Relaxed structures from a DFT study of interstitial O in a stack of monoclinic HfO2(001) between Ti3AlC(001) electrodes

They can include metastable forms and reference structures, such as a clean host or a free molecule. Learned potentials proposed many of the starting structures, and made any amorphous part.

A periodic cell (Al24C16Hf60O121Ti56, net moment 0.1 μB), relaxed in r2SCAN:
277
Lattice="11.465 0 0 0.1213 11.555 0 -0.1703 -0.0264 27.0617" pbc="T T T"
Al 5.264 0.027 0.011
Al 11.001 0.034 0.045
Ti 5.62 3.118 0
Ti 2.598 6.071 0.034
Al 8.372 8.854 -0.002
Al 8.283 3.093 0.24
Al 5.439 5.791 0.206
Al 2.544 8.807 0.177
Ti 1.029 1.545 1.837
Ti 3.859 1.609 1.845
Ti 1.173 4.38 1.834
Ti 6.895 10.183 1.826
Ti 9.675 7.384 1.889
C 2.455 0.12 1.959
C 8.197 0.104 2.025
Ti 6.691 1.468 1.992
Ti 3.949 4.43 2.035
Ti 1.033 7.247 2.025
Ti 6.868 7.336 1.999
C 5.423 8.762 1.988
C 11.172 8.784 2.017
Ti 9.739 10.227 1.968
Ti 4.061 10.267 2.005
Ti 9.624 1.577 2.081
C 5.365 2.991 2.088
C 11.107 3.004 2.053
C 2.54 5.886 2.106
C 8.284 5.89 2.074
Ti 3.979 7.326 2.136
Ti 1.154 10.21 2.078
Ti 6.851 4.418 2.243
Ti 9.779 4.529 2.159
Al 5.327 0.098 4.117
Al 11.069 0.131 4.085
Ti 2.538 0.214 4.069
Al 2.489 2.984 4.134
Ti 11.05 8.701 4.116
Al 2.559 8.756 4.109
Al 8.285 8.76 4.127
Ti 5.52 8.86 4.101
Ti 8.221 11.542 4.102
Ti 5.245 2.887 4.173
Al 8.121 2.85 4.156
Ti 11.204 3.092 4.152
O 9.997 4.73 4.19
Ti 2.468 5.745 4.185
Al 5.409 5.885 4.175
Ti 8.38 5.968 4.212
Al 11.279 6.028 4.168
Ti 1.149 10.2 6.044
Ti 9.634 1.55 6.115
C 2.467 0.102 6.167
C 8.196 0.092 6.186
Ti 6.869 4.389 6.173
Ti 9.776 4.514 6.23
Ti 3.962 7.348 6.155
C 5.429 8.769 6.183
C 11.159 8.773 6.225
Ti 9.73 10.206 6.179
Ti 4.083 10.289 6.209
Ti 6.684 1.425 6.304
Ti 1.059 1.55 6.272
C 5.382 2.973 6.27
C 11.104 2.992 6.257
Ti 3.95 4.426 6.284
C 2.543 5.89 6.293
Ti 1.031 7.251 6.314
Ti 6.858 7.328 6.294
Ti 3.878 1.569 6.39
C 8.272 5.891 6.381
Ti 6.915 10.156 6.382
Ti 1.158 4.388 6.516
Ti 9.651 7.416 6.479
Al 2.563 8.874 8.024
Al 11.03 0.033 8.088
Al 8.274 2.913 8.05
Al 5.398 5.848 8.133
Al 5.292 0.054 8.347
Ti 8.275 0.189 8.293
Al 2.603 3.044 8.324
Ti 5.373 3.169 8.341
Al 11.088 5.851 8.267
Ti 5.359 8.597 8.266
Ti 2.381 11.53 8.277
Ti 11.093 2.733 8.382
Ti 2.649 6.156 8.44
Ti 11.314 8.963 8.354
Ti 8.263 5.487 8.549
Al 8.406 8.966 8.463
O 3.581 3.21 9.927
O 2.464 0.728 10.016
O 10.337 5.854 9.965
O 5.76 8.281 10.134
O 8.028 0.927 10.158
O 0.237 2.37 10.335
O 11.285 8.613 10.279
O 5.268 11.484 10.297
O 7.59 4.832 10.52
O 2.556 6.727 10.46
Hf 6.409 6.438 10.887
Hf 1.817 8.541 10.874
Hf 4.046 1.553 11.027
Hf 10.947 4.122 10.962
Hf 7.768 2.838 11.1
Hf 8.833 10.926 11.095
Hf 0.844 0.638 11.242
Hf 3.204 4.943 11.212
Hf 10.138 7.368 11.353
Hf 5.433 9.779 11.379
O 5.822 2.513 11.489
O 8.122 7.252 11.639
O 10.394 0.107 11.731
O 1.231 4.683 11.707
O 3.491 9.407 11.68
O 5.094 5.378 12.09
O 9.617 3.098 12.151
O 7.346 10.052 12.242
O 2.733 0.767 12.438
O 0.562 7.611 12.41
O 1.241 10.179 12.474
O 3.541 3.17 12.553
O 10.4 5.59 12.583
O 5.84 7.858 12.645
O 8.102 0.919 12.652
O 9.708 8.769 12.898
O 0.478 1.668 13.044
O 7.387 3.85 13.054
O 2.872 6.06 13.133
O 5.099 10.845 13.165
Hf 5.418 3.55 13.442
Hf 9.96 1.239 13.519
Hf 0.872 5.835 13.549
Hf 7.717 8.197 13.494
Hf 3.076 10.462 13.527
Hf 9.083 4.552 13.885
Hf 4.538 6.853 13.919
Hf 0.01 9.178 13.894
Hf 6.897 11.513 13.937
Hf 2.233 2.229 13.976
O 5.805 1.735 14.249
O 1.292 4.009 14.33
O 8.227 6.396 14.276
O 3.578 8.628 14.29
O 10.58 11.01 14.334
O 10.002 2.884 14.845
O 5.462 5.159 14.829
O 0.916 7.472 14.943
O 7.796 9.81 14.872
O 3.105 0.515 14.972
O 8.476 0.806 15.196
O 3.898 3.116 15.172
O 10.821 5.426 15.177
O 6.268 7.745 15.199
O 1.657 10.038 15.165
O 8.072 4.266 15.716
O 10.355 8.823 15.669
O 1.148 1.909 15.777
O 3.576 6.577 15.813
O 5.912 11.221 15.805
Hf 4.784 1.428 16.136
Hf 0.234 3.741 16.134
Hf 7.15 6.066 16.129
Hf 9.485 10.666 16.123
Hf 2.581 8.345 16.152
Hf 8.538 2.448 16.528
Hf 1.64 0.104 16.586
Hf 3.979 4.729 16.55
Hf 10.889 7.055 16.551
Hf 6.321 9.372 16.559
O 6.527 2.176 16.888
O 1.971 4.477 16.904
O 4.312 9.116 16.903
O 8.879 6.719 16.961
O 11.22 11.316 16.952
O 10.421 2.709 17.473
O 5.878 5.035 17.505
O 1.318 7.324 17.539
O 8.22 9.646 17.519
O 3.543 0.398 17.553
O 8.825 0.562 17.776
O 4.256 2.856 17.772
O 11.174 5.184 17.801
O 6.616 7.495 17.806
O 2.056 9.787 17.829
O 1.267 1.107 18.409
O 8.165 3.499 18.351
O 3.624 5.688 18.443
O 10.516 8.122 18.358
O 5.953 10.341 18.424
Hf 10.715 0.831 18.744
Hf 6.16 3.159 18.73
Hf 1.609 5.451 18.768
Hf 8.508 7.786 18.779
Hf 3.952 10.077 18.787
Hf 3.011 1.817 19.186
Hf 9.885 4.184 19.16
Hf 5.354 6.472 19.192
Hf 0.777 8.759 19.204
Hf 7.693 11.088 19.175
O 6.635 1.345 19.526
O 2.003 3.581 19.501
O 4.35 8.235 19.538
O 11.362 10.591 19.616
O 9.061 6.035 19.672
O 10.77 2.501 20.041
O 1.675 7.082 20.137
O 3.904 0.138 20.152
O 6.28 4.778 20.16
O 8.585 9.41 20.154
O 4.693 2.742 20.345
O 9.258 0.409 20.366
O 0.143 5.03 20.446
O 7.025 7.356 20.413
O 2.467 9.646 20.535
O 8.796 3.855 20.95
O 11.15 8.417 21.009
O 6.653 10.81 21.009
O 1.97 1.486 21.076
O 4.372 6.181 21.061
Hf 5.536 1.013 21.337
Hf 1.005 3.308 21.339
Hf 7.926 5.662 21.439
Hf 3.405 7.947 21.437
Hf 10.297 10.291 21.402
Hf 9.244 2.05 21.719
Hf 4.859 4.328 21.794
Hf 0.236 6.643 21.823
Hf 7.109 8.999 21.83
Hf 2.473 11.228 21.923
O 2.803 3.961 22.104
O 7.285 1.644 22.221
O 5.096 8.739 22.205
O 0.517 10.903 22.377
O 11.138 2.284 22.512
O 9.734 5.97 22.5
O 2.108 6.862 22.672
O 4.246 0.037 22.784
O 6.685 4.641 22.831
O 9.07 9.23 22.76
O 9.563 0.235 22.938
O 5.032 2.458 22.889
O 7.43 7.198 22.969
O 0.538 4.729 23.13
O 2.847 9.342 23.287
O 8.862 3.15 23.571
O 11.328 7.768 23.609
O 4.434 5.313 23.665
O 6.782 10.079 23.672
O 1.943 0.713 23.869
Hf 2.484 4.883 23.919
Hf -0.063 0.853 23.971
Hf 6.976 2.546 24.081
Hf 9.317 7.382 24.054
Hf 4.803 9.787 24.112
Hf 3.778 1.586 24.326
Hf 10.308 4.302 24.288
Hf 6.138 6.176 24.427
Hf 8.646 10.679 24.371
Hf 1.618 8.149 24.499
O 5.338 7.98 24.87
O 7.618 0.821 24.958
O 2.648 3.208 25.008
O 8.173 5.975 25.017
O 11.131 2.602 25.059
O 2.235 6.394 25.174
O 5.354 2.39 25.302
O 10.562 11.247 25.307
O 9.048 8.867 25.408
O 4.306 11.454 25.411
Al 2.404 3.023 26.925
Ti 5.156 8.489 26.903
Ti 2.518 11.423 26.923
Ti 7.907 0.373 26.986
Ti 10.86 3.01 26.967
Ti 7.982 5.677 26.979
Al 10.884 5.813 26.954
Ti 11.023 8.719 26.971

A periodic cell (Al24C16Hf60O121Ti56, net moment 0.3 μB), relaxed in r2SCAN:
277
Lattice="11.465 0 0 0.1213 11.555 0 -0.1703 -0.0264 27.0617" pbc="T T T"
Ti 2.619 6.091 0.035
Al 8.384 8.854 0.023
Al 11.008 0.054 0.074
Al 8.292 3.104 0.214
Al 5.439 5.809 0.217
Al 2.54 8.836 0.161
Ti 3.954 1.555 1.849
Ti 1.133 1.653 1.826
Ti 6.807 10.279 1.774
Ti 1.07 4.495 1.87
Ti 9.783 7.241 1.882
C 2.466 0.139 1.963
C 8.2 0.121 2.021
Ti 6.798 1.585 2.024
C 11.118 3.016 2.046
Ti 3.897 4.391 2.021
Ti 1.124 7.336 2.046
Ti 6.943 7.419 1.963
C 5.424 8.775 1.984
C 11.166 8.776 2.005
Ti 4.01 10.23 2
Ti 9.666 10.158 2.042
Ti 9.712 1.524 2.071
C 5.379 3.016 2.088
Ti 9.709 4.464 2.124
C 2.545 5.897 2.103
C 8.274 5.894 2.079
Ti 4.034 7.296 2.133
Ti 1.094 10.29 2.086
Ti 6.804 4.494 2.231
Al 5.344 0.128 4.108
Ti 2.567 0.248 4.068
Al 11.197 0.268 4.082
Al 2.512 3.009 4.125
Ti 11.239 3.097 4.145
Al 8.151 8.629 4.134
Ti 11.04 8.708 4.102
Al 2.569 8.781 4.108
Ti 5.515 8.9 4.096
O 9.434 9.926 4.094
Ti 8.241 11.549 4.101
Ti 5.271 2.925 4.176
Al 8.253 2.991 4.163
Ti 2.468 5.779 4.177
Al 5.417 5.914 4.181
Al 11.153 5.9 4.167
Ti 8.369 5.979 4.215
Ti 1.107 10.268 6.021
Ti 9.701 1.517 6.113
Ti 9.661 10.145 6.13
C 2.476 0.128 6.165
C 8.206 0.105 6.182
C 11.107 3.01 6.246
Ti 6.817 4.461 6.197
Ti 4.01 7.324 6.157
C 5.429 8.781 6.18
C 11.151 8.776 6.214
Ti 4.034 10.259 6.201
Ti 6.768 1.522 6.277
Ti 1.147 1.653 6.29
C 5.391 2.995 6.279
Ti 3.901 4.396 6.287
Ti 9.715 4.471 6.275
C 2.543 5.905 6.287
Ti 1.099 7.327 6.271
Ti 6.935 7.416 6.323
Ti 3.96 1.525 6.398
C 8.258 5.894 6.385
Ti 6.812 10.27 6.423
Ti 1.079 4.475 6.457
Ti 9.742 7.296 6.463
Al 11.034 0.043 8.048
Al 2.559 8.89 8.027
Al 8.282 2.93 8.069
Al 5.405 5.876 8.122
Ti 2.255 -0.003 8.268
Ti 8.288 0.199 8.288
Al 2.583 3.075 8.294
Al 11.109 5.863 8.289
Ti 5.367 8.62 8.267
Ti 11.316 8.978 8.344
Al 5.3 0.086 8.374
Ti 11.102 2.749 8.377
Ti 5.343 3.212 8.363
Ti 2.665 6.164 8.436
Al 8.404 8.953 8.418
Ti 8.281 5.522 8.547
O 3.559 3.213 9.915
O 2.458 0.707 10.021
O 10.322 5.842 9.971
O 5.75 8.278 10.136
O 8.024 0.908 10.157
O 0.241 2.363 10.337
O 11.279 8.596 10.266
O 5.267 11.477 10.31
O 7.585 4.821 10.526
O 2.562 6.733 10.456
Hf 6.412 6.431 10.884
Hf 1.813 8.541 10.873
Hf 4.038 1.557 11.011
Hf 10.944 4.111 10.966
Hf 7.764 2.827 11.1
Hf 8.834 10.911 11.094
Hf 0.843 0.633 11.247
Hf 3.2 4.943 11.207
Hf 10.14 7.359 11.358
Hf 5.43 9.77 11.387
O 5.816 2.51 11.485
O 8.123 7.248 11.637
O 10.392 0.1 11.729
O 1.228 4.686 11.704
O 3.486 9.404 11.681
O 5.092 5.373 12.089
O 9.614 3.088 12.155
O 7.347 10.043 12.242
O 2.737 0.762 12.438
O 0.561 7.607 12.409
O 3.536 3.168 12.546
O 1.237 10.174 12.472
O 10.4 5.582 12.587
O 5.841 7.852 12.646
O 8.101 0.907 12.651
O 9.708 8.767 12.895
O 0.477 1.661 13.045
O 7.384 3.839 13.057
O 2.87 6.056 13.131
O 5.1 10.825 13.179
Hf 5.414 3.544 13.438
Hf 9.957 1.232 13.519
Hf 0.871 5.829 13.55
Hf 7.716 8.191 13.495
Hf 3.075 10.457 13.528
Hf 9.08 4.544 13.886
Hf 4.537 6.846 13.918
Hf 0.009 9.173 13.895
Hf 6.896 11.506 13.938
Hf 2.235 2.223 13.974
O 5.801 1.727 14.245
O 1.292 4.003 14.328
O 8.227 6.389 14.275
O 3.574 8.62 14.288
O 10.58 11.005 14.336
O 10.001 2.876 14.847
O 5.461 5.153 14.828
O 0.915 7.467 14.943
O 7.796 9.803 14.873
O 3.105 0.509 14.972
O 8.475 0.8 15.196
O 3.897 3.111 15.168
O 10.822 5.419 15.179
O 6.268 7.739 15.2
O 1.656 10.033 15.164
O 8.073 4.26 15.718
O 10.354 8.816 15.668
O 1.148 1.903 15.775
O 3.575 6.57 15.812
O 5.916 11.217 15.811
Hf 4.785 1.423 16.135
Hf 0.235 3.734 16.134
Hf 7.15 6.06 16.129
Hf 9.485 10.66 16.124
Hf 2.581 8.339 16.15
Hf 8.539 2.442 16.529
Hf 3.98 4.723 16.548
Hf 1.641 0.099 16.585
Hf 10.889 7.048 16.551
Hf 6.322 9.366 16.559
O 6.528 2.172 16.887
O 1.972 4.468 16.904
O 4.312 9.111 16.901
O 8.879 6.712 16.962
O 11.221 11.309 16.954
O 10.422 2.703 17.475
O 5.878 5.029 17.504
O 1.318 7.318 17.538
O 8.222 9.64 17.52
O 3.544 0.393 17.552
O 8.827 0.556 17.778
O 4.257 2.85 17.771
O 11.175 5.177 17.802
O 6.617 7.489 17.806
O 2.056 9.781 17.827
O 1.268 1.103 18.407
O 8.167 3.493 18.352
O 3.625 5.683 18.441
O 10.516 8.117 18.358
O 5.954 10.333 18.425
Hf 10.717 0.824 18.746
Hf 6.162 3.153 18.729
Hf 1.611 5.445 18.767
Hf 8.509 7.778 18.78
Hf 3.953 10.071 18.785
Hf 3.013 1.811 19.184
Hf 9.888 4.176 19.162
Hf 5.356 6.466 19.19
Hf 0.778 8.753 19.202
Hf 7.695 11.08 19.176
O 6.638 1.338 19.524
O 2.009 3.578 19.505
O 4.352 8.229 19.537
O 11.365 10.585 19.619
O 9.063 6.028 19.674
O 10.772 2.493 20.044
O 3.905 0.132 20.149
O 1.676 7.076 20.136
O 6.282 4.772 20.16
O 8.588 9.402 20.157
O 4.696 2.735 20.345
O 9.26 0.401 20.37
O 0.145 5.022 20.447
O 7.026 7.349 20.413
O 2.468 9.639 20.533
O 8.798 3.847 20.953
O 11.15 8.409 21.008
O 6.655 10.803 21.009
O 1.967 1.478 21.072
O 4.372 6.173 21.059
Hf 5.542 1.008 21.334
Hf 1.011 3.302 21.342
Hf 7.928 5.656 21.441
Hf 3.408 7.942 21.434
Hf 10.297 10.281 21.404
Hf 9.243 2.043 21.722
Hf 4.863 4.323 21.793
Hf 0.238 6.637 21.821
Hf 7.112 8.992 21.83
Hf 2.474 11.223 21.918
O 2.812 3.943 22.114
O 7.287 1.635 22.224
O 5.098 8.735 22.203
O 0.518 10.888 22.38
O 11.137 2.282 22.521
O 9.736 5.959 22.505
O 2.11 6.859 22.668
O 4.247 0.035 22.775
O 6.688 4.637 22.832
O 9.072 9.221 22.767
O 9.566 0.223 22.946
O 5.04 2.455 22.89
O 7.433 7.193 22.967
O 0.555 4.723 23.12
O 2.85 9.34 23.284
O 8.862 3.136 23.576
O 11.328 7.761 23.608
O 4.437 5.312 23.662
O 6.785 10.077 23.672
O 1.941 0.717 23.856
Hf 2.492 4.881 23.925
Hf -0.066 0.833 23.973
Hf 6.975 2.54 24.089
Hf 9.319 7.37 24.062
Hf 4.803 9.791 24.104
Hf 3.772 1.593 24.31
Hf 10.334 4.269 24.267
Hf 6.134 6.181 24.432
Hf 8.648 10.667 24.38
Hf 1.616 8.149 24.494
O 5.334 7.986 24.864
O 7.619 0.811 24.96
O 2.654 3.207 25.017
O 8.151 5.998 25.031
O 11.147 2.579 25.06
O 2.24 6.4 25.172
O 5.351 2.369 25.31
O 10.562 11.239 25.332
O 9.052 8.859 25.422
O 4.283 11.457 25.397
Al 2.415 3.051 26.948
Al 10.891 5.811 26.899
Ti 5.171 8.501 26.9
Ti 2.504 11.462 26.935
Al 5.084 0.037 27.038
Ti 7.926 0.391 26.988
Ti 10.876 3.017 26.962
Ti 7.985 5.694 26.983
Ti 11.044 8.746 26.969
Ti 5.456 3.118 27.056

A periodic cell (Al24C16Hf60O121Ti56, net moment 0.3 μB), relaxed in r2SCAN:
277
Lattice="11.465 0 0 0.1213 11.555 0 -0.1703 -0.0264 27.0617" pbc="T T T"
Al 5.262 0.03 0.014
Al 11.011 0.022 0.044
Ti 2.596 6.079 0.04
Al 8.394 8.822 -0.002
Al 8.283 3.089 0.226
Al 5.436 5.791 0.207
Al 2.553 8.806 0.193
Ti 1.034 1.543 1.837
Ti 3.861 1.643 1.809
Ti 6.93 10.179 1.778
Ti 1.141 4.378 1.868
Ti 9.682 7.342 1.925
C 2.465 0.121 1.958
C 8.213 0.108 2.025
Ti 6.713 1.484 1.988
C 11.103 2.992 2.047
Ti 3.946 4.433 2.035
Ti 1.012 7.22 2.026
Ti 6.872 7.331 2.002
C 5.43 8.764 1.989
C 11.163 8.764 2.022
Ti 9.746 10.216 1.967
Ti 9.644 1.562 2.058
C 5.378 3.003 2.089
Ti 9.761 4.505 2.121
C 2.527 5.873 2.105
C 8.276 5.88 2.08
Ti 1.164 10.188 2.104
Ti 4.081 10.281 2.054
Ti 6.847 4.427 2.23
Ti 3.966 7.329 2.161
Al 11.077 0.122 4.085
Ti 2.579 0.204 4.068
Al 5.484 0.25 4.127
Al 2.498 2.979 4.133
Ti 11.217 3.051 4.145
Al 2.443 8.626 4.117
Ti 11.043 8.672 4.117
Al 8.284 8.761 4.129
Ti 5.518 8.896 4.101
O 4.309 10.517 4.094
Ti 8.255 11.544 4.103
Ti 5.254 2.915 4.177
Al 8.243 2.966 4.16
Ti 2.439 5.734 4.182
Al 5.402 5.886 4.176
Al 11.134 5.874 4.179
Ti 8.347 5.971 4.218
Ti 1.157 10.186 6.023
Ti 9.647 1.544 6.137
Ti 3.948 7.356 6.128
Ti 4.1 10.306 6.142
C 2.475 0.113 6.171
C 8.214 0.097 6.189
C 11.095 2.988 6.246
Ti 6.865 4.399 6.199
C 5.437 8.777 6.185
C 11.153 8.756 6.223
Ti 9.742 10.2 6.185
Ti 6.704 1.439 6.308
Ti 1.054 1.551 6.264
C 5.395 2.985 6.274
Ti 3.951 4.434 6.286
Ti 9.756 4.5 6.278
C 2.532 5.879 6.293
Ti 1.022 7.237 6.309
Ti 6.852 7.316 6.293
Ti 3.877 1.606 6.429
C 8.263 5.886 6.391
Ti 9.656 7.379 6.439
Ti 6.955 10.147 6.425
Ti 1.127 4.385 6.46
Al 2.574 8.879 8.007
Al 11.041 0.031 8.087
Al 8.273 2.911 8.069
Al 5.398 5.852 8.139
Al 5.295 0.051 8.349
Ti 8.284 0.177 8.304
Al 2.578 3.069 8.322
Al 11.096 5.848 8.269
Ti 5.357 8.593 8.263
Ti 11.335 8.954 8.344
Ti 2.387 11.532 8.275
Ti 11.087 2.746 8.382
Ti 5.336 3.173 8.356
Ti 2.646 6.168 8.434
Al 8.427 8.94 8.477
Ti 8.285 5.493 8.559
O 3.57 3.214 9.925
O 2.457 0.721 10.015
O 10.318 5.85 9.96
O 5.771 8.281 10.131
O 8.023 0.905 10.165
O 0.235 2.372 10.336
O 11.292 8.614 10.269
O 5.266 11.488 10.297
O 7.585 4.819 10.532
O 2.56 6.731 10.456
Hf 6.411 6.43 10.887
Hf 1.818 8.54 10.867
Hf 4.039 1.553 11.024
Hf 10.936 4.122 10.964
Hf 7.764 2.823 11.108
Hf 8.837 10.905 11.105
Hf 0.839 0.64 11.243
Hf 3.197 4.945 11.211
Hf 10.131 7.376 11.34
Hf 5.427 9.777 11.373
O 5.814 2.511 11.49
O 8.118 7.24 11.65
O 10.391 0.11 11.731
O 1.223 4.688 11.702
O 3.488 9.407 11.679
O 5.089 5.376 12.09
O 9.613 3.095 12.156
O 7.336 10.049 12.243
O 2.73 0.768 12.437
O 0.555 7.613 12.403
O 1.238 10.181 12.471
O 3.533 3.173 12.552
O 10.393 5.593 12.579
O 5.834 7.857 12.644
O 8.097 0.918 12.655
O 9.701 8.786 12.879
O 0.474 1.669 13.045
O 7.382 3.843 13.06
O 2.865 6.063 13.129
O 5.093 10.846 13.162
Hf 5.411 3.55 13.442
Hf 9.955 1.239 13.52
Hf 0.863 5.837 13.545
Hf 7.71 8.196 13.493
Hf 3.073 10.463 13.526
Hf 9.077 4.553 13.884
Hf 4.532 6.853 13.917
Hf 11.47 9.18 13.888
Hf 6.89 11.512 13.935
Hf 2.229 2.231 13.975
O 5.798 1.734 14.249
O 1.288 4.011 14.328
O 8.224 6.397 14.279
O 3.574 8.629 14.289
O 10.578 11.011 14.335
O 9.998 2.885 14.847
O 5.457 5.16 14.829
O 0.911 7.474 14.939
O 7.791 9.811 14.871
O 3.1 0.516 14.971
O 8.472 0.806 15.196
O 3.894 3.117 15.171
O 10.817 5.427 15.175
O 6.263 7.745 15.199
O 1.652 10.038 15.163
O 8.069 4.267 15.718
O 10.346 8.82 15.66
O 1.143 1.91 15.777
O 3.569 6.576 15.811
O 5.906 11.22 15.805
Hf 4.779 1.428 16.135
Hf 0.23 3.742 16.132
Hf 7.146 6.066 16.129
Hf 2.576 8.346 16.149
Hf 9.48 10.666 16.121
Hf 8.534 2.448 16.527
Hf 3.975 4.73 16.549
Hf 10.884 7.056 16.548
Hf 1.636 0.104 16.584
Hf 6.316 9.372 16.558
O 6.523 2.176 16.887
O 1.967 4.475 16.904
O 4.307 9.114 16.903
O 8.876 6.719 16.962
O 11.216 11.314 16.952
O 10.417 2.709 17.473
O 5.873 5.035 17.505
O 1.313 7.324 17.536
O 8.216 9.646 17.517
O 3.539 0.398 17.552
O 8.821 0.562 17.775
O 4.252 2.856 17.772
O 11.17 5.184 17.8
O 6.612 7.495 17.806
O 2.052 9.786 17.828
O 1.264 1.107 18.408
O 8.162 3.498 18.351
O 3.62 5.69 18.441
O 10.512 8.125 18.355
O 5.949 10.341 18.423
Hf 10.712 0.831 18.742
Hf 6.157 3.158 18.729
Hf 1.606 5.451 18.766
Hf 8.504 7.786 18.778
Hf 3.949 10.076 18.786
Hf 3.008 1.816 19.184
Hf 9.883 4.183 19.159
Hf 5.351 6.472 19.19
Hf 0.774 8.758 19.201
Hf 7.69 11.087 19.173
O 6.631 1.343 19.524
O 2.001 3.581 19.501
O 4.349 8.235 19.539
O 11.36 10.591 19.616
O 9.058 6.035 19.672
O 10.767 2.5 20.041
O 1.672 7.083 20.136
O 3.901 0.137 20.152
O 6.278 4.777 20.16
O 8.583 9.409 20.153
O 4.69 2.741 20.345
O 9.255 0.408 20.363
O 0.141 5.03 20.445
O 7.022 7.355 20.413
O 2.464 9.645 20.538
O 8.793 3.854 20.949
O 11.147 8.416 21.008
O 6.649 10.808 21.008
O 1.968 1.485 21.078
O 4.369 6.179 21.059
Hf 5.534 1.012 21.336
Hf 1.005 3.308 21.339
Hf 7.923 5.661 21.438
Hf 3.404 7.946 21.436
Hf 10.294 10.29 21.399
Hf 9.242 2.049 21.716
Hf 4.858 4.327 21.793
Hf 0.235 6.644 21.822
Hf 7.106 8.998 21.828
Hf 2.472 11.227 21.923
O 2.804 3.96 22.104
O 7.282 1.644 22.218
O 5.092 8.738 22.209
O 0.515 10.9 22.377
O 11.135 2.285 22.512
O 9.733 5.966 22.5
O 2.106 6.862 22.671
O 4.244 0.036 22.785
O 6.685 4.639 22.831
O 9.067 9.226 22.757
O 9.561 0.231 22.933
O 5.029 2.457 22.89
O 7.428 7.196 22.967
O 0.542 4.729 23.127
O 2.846 9.342 23.295
O 8.862 3.143 23.572
O 11.327 7.765 23.612
O 4.434 5.316 23.663
O 6.779 10.079 23.67
O 1.94 0.711 23.873
Hf 2.485 4.888 23.918
Hf -0.067 0.847 23.968
Hf 6.974 2.544 24.078
Hf 9.315 7.376 24.053
Hf 4.802 9.788 24.113
Hf 3.774 1.585 24.328
Hf 10.315 4.291 24.28
Hf 6.135 6.178 24.429
Hf 8.646 10.675 24.367
Hf 1.615 8.15 24.505
O 5.34 7.985 24.877
O 7.615 0.816 24.954
O 2.648 3.212 25.007
O 8.164 5.98 25.019
O 11.139 2.595 25.057
O 2.245 6.399 25.176
O 5.356 2.378 25.302
O 10.553 11.249 25.307
O 9.047 8.864 25.403
O 4.301 11.451 25.414
Al 2.392 3.039 26.923
Ti 5.169 8.476 26.915
Ti 2.508 11.428 26.925
Ti 7.914 0.364 26.981
Ti 10.859 3.012 26.96
Ti 7.984 5.674 26.979
Al 10.881 5.805 26.95
Ti 11.049 8.709 26.984
Ti 5.441 3.094 27.056
